Relaxed structures from a DFT study of a vacancy of Ga next to interstitial H in InGaZnO4 (P2/m); Ga and Zn ordered in rows

They can include metastable forms, forms that only their symmetry keeps from distorting, and reference structures, such as a clean host or a free molecule. Many lattices were held, and may come from another functional. Learned potentials proposed many of the starting structures, and made any amorphous part.

A supercell with the defect (23 Ga, 1 H, 24 In, 96 O and 24 Zn atoms, charge -1, net moment 1 μB), relaxed in HSE06:
168
Lattice="-6.6269 -7.6318 8.5523 -6.6422 7.5823 -8.6074 -3.3892 -9.5682 -8.6349" pbc="T T T"
Zn -10.013 -1.977 -17.115
O -9.943 -2.176 -15.09
Ga -8.361 -2.951 -14.735
H -9.161 0.384 -14.642
O -13.323 -5.782 -12.845
O -6.712 -5.767 -12.803
O -8.337 -2.934 -12.787
O -9.995 -5.76 -12.695
O -11.663 -2.919 -12.681
O -10.011 -0.03 -12.682
O -8.322 2.811 -12.67
In -11.67 -4.823 -11.692
In -8.359 -4.814 -11.671
In -6.692 -1.962 -11.661
In -10.004 -1.929 -11.741
In -8.372 0.881 -11.665
O -11.692 -6.745 -10.704
O -6.705 -3.88 -10.654
O -8.365 -6.723 -10.56
O -10.009 -3.855 -10.564
O -8.34 -1.046 -10.644
Zn -11.689 -6.744 -8.721
Zn -5.034 -6.739 -8.689
Zn -6.7 -3.854 -8.678
Zn -8.346 -1.006 -8.681
Ga -6.73 -9.594 -8.625
Ga -8.378 -6.732 -8.622
Ga -10.028 -3.872 -8.633
Ga -5.029 -0.997 -8.597
Ga -6.684 1.858 -8.602
O -13.398 -7.734 -8.423
O -6.761 -7.702 -8.399
O -8.415 -4.847 -8.409
O -10.062 -1.997 -8.387
O -6.716 3.734 -8.405
O -9.976 -7.659 -8.328
O -11.62 -4.806 -8.32
O -4.999 -4.801 -8.261
O -6.626 -1.915 -8.288
O -8.282 0.935 -8.281
O -13.376 -9.667 -6.495
O -6.746 -9.616 -6.456
O -15.031 -6.786 -6.501
O -8.416 -6.746 -6.46
O -9.958 -9.553 -6.356
O -11.619 -6.71 -6.366
O -5.124 -6.535 -6.398
O -13.261 -3.856 -6.355
O -10.051 -3.896 -6.447
O -3.413 -3.829 -6.43
O -11.7 -1.035 -6.448
O -5.05 -1 -6.428
O -6.697 1.855 -6.44
O -8.351 4.689 -6.449
O -6.648 -3.769 -6.334
O -8.276 -0.949 -6.332
O -9.928 1.889 -6.325
O -4.894 4.731 -6.329
Ga -8.346 -10.527 -6.16
Ga -10.007 -7.674 -6.159
Ga -11.647 -4.826 -6.164
Zn -11.67 -10.557 -6.098
Zn -4.997 -10.494 -6.064
Zn -13.325 -7.743 -6.1
Zn -6.725 -7.694 -6.066
Zn -8.343 -4.809 -6.072
Ga -5.028 -4.677 -6.086
Zn -9.994 -1.954 -6.065
Ga -6.663 -1.897 -6.13
Ga -8.3 0.937 -6.147
Zn -4.993 0.943 -6.053
Zn -6.636 3.804 -6.051
Zn -3.338 -1.896 -6.021
O -8.355 -10.525 -4.214
O -9.999 -7.679 -4.219
O -11.649 -4.836 -4.227
O -5.014 -4.776 -4.183
O -13.295 -1.977 -4.209
O -6.656 -1.931 -4.191
O -8.29 0.926 -4.21
O -9.992 -13.412 -4.069
O -11.636 -10.53 -4.105
O -13.295 -7.681 -4.118
O -6.647 -7.639 -4.097
O -8.296 -4.792 -4.087
O -9.958 -1.933 -4.079
O -4.971 0.951 -4.068
O -3.311 -1.904 -4.04
O -11.62 0.916 -4.041
In -11.669 -12.448 -3.121
In -8.342 -12.428 -3.117
In -9.999 -9.583 -3.091
In -6.676 -9.563 -3.079
In -11.657 -6.731 -3.109
In -8.324 -6.713 -3.092
In -13.303 -3.881 -3.106
In -9.98 -3.862 -3.102
In -6.662 -3.843 -3.054
In -8.305 -0.984 -3.086
In -4.992 -0.967 -3.061
In -9.94 1.874 -3.109
In -6.636 1.89 -3.066
In -3.325 1.893 -3.068
In -4.983 -6.712 -3.048
In -3.338 -3.823 -3.037
In -11.626 -1.006 -3.03
In -1.665 -0.964 -2.996
O -11.75 -14.337 -2.119
O -6.715 -11.481 -2.081
O -8.355 -8.629 -2.092
O -10.004 -5.784 -2.104
O -11.647 -2.961 -2.104
O -5.026 -2.881 -2.06
O -6.665 -0.03 -2.072
O -8.26 -14.289 -2.01
O -10.005 -11.49 -1.963
O -11.645 -8.629 -1.983
O -13.309 -5.791 -1.989
O -6.656 -5.758 -1.962
O -3.374 -5.698 -2.017
O -8.313 -2.895 -1.964
O -9.911 -0.014 -1.978
O -5.049 -8.626 -1.924
O -1.679 -2.891 -1.925
O -3.354 0.005 -1.933
O -9.966 -15.244 -0.119
Ga -8.383 -14.363 -0.062
Zn -6.694 -11.478 -0.101
Zn -8.328 -8.617 -0.101
Zn -9.964 -5.772 -0.119
Zn -3.357 -5.731 -0.051
Zn -11.61 -2.923 -0.109
Zn -4.999 -2.881 -0.074
Zn -6.637 -0.025 -0.089
Ga -10.01 -11.499 -0.028
Ga -5.04 -8.616 -0.001
Ga -6.672 -5.764 -0.01
Ga -8.31 -2.908 -0.019
Ga -1.691 -2.868 0.027
Ga -9.946 -0.053 -0.033
O -8.405 -12.475 0.202
O -10.05 -9.608 0.157
O -11.692 -6.746 0.16
O -5.067 -6.735 0.195
O -6.704 -3.883 0.171
O -11.492 -1.008 0.159
O -8.332 -1.028 0.186
O -1.767 -1.004 0.151
O -6.637 -9.547 0.311
O -8.268 -6.687 0.273
O -9.893 -3.848 0.279
O -3.3 -3.793 0.329
O -4.944 -0.944 0.317
O -6.693 -5.769 2.144
O -8.32 -2.927 2.154
O -8.252 -8.562 2.256
O -9.883 -5.73 2.263
O -4.934 -2.84 2.287
Ga -9.922 -3.848 2.443
Zn -8.351 -12.416 2.516
Ga -6.647 -9.552 2.469
Ga -8.275 -6.69 2.499
Ga -3.305 -3.801 2.463
Zn -5.002 -6.688 2.59
Zn -6.63 -3.849 2.586
O -8.28 -6.693 4.427
In -6.614 -5.74 5.701
O -6.655 -7.702 6.564
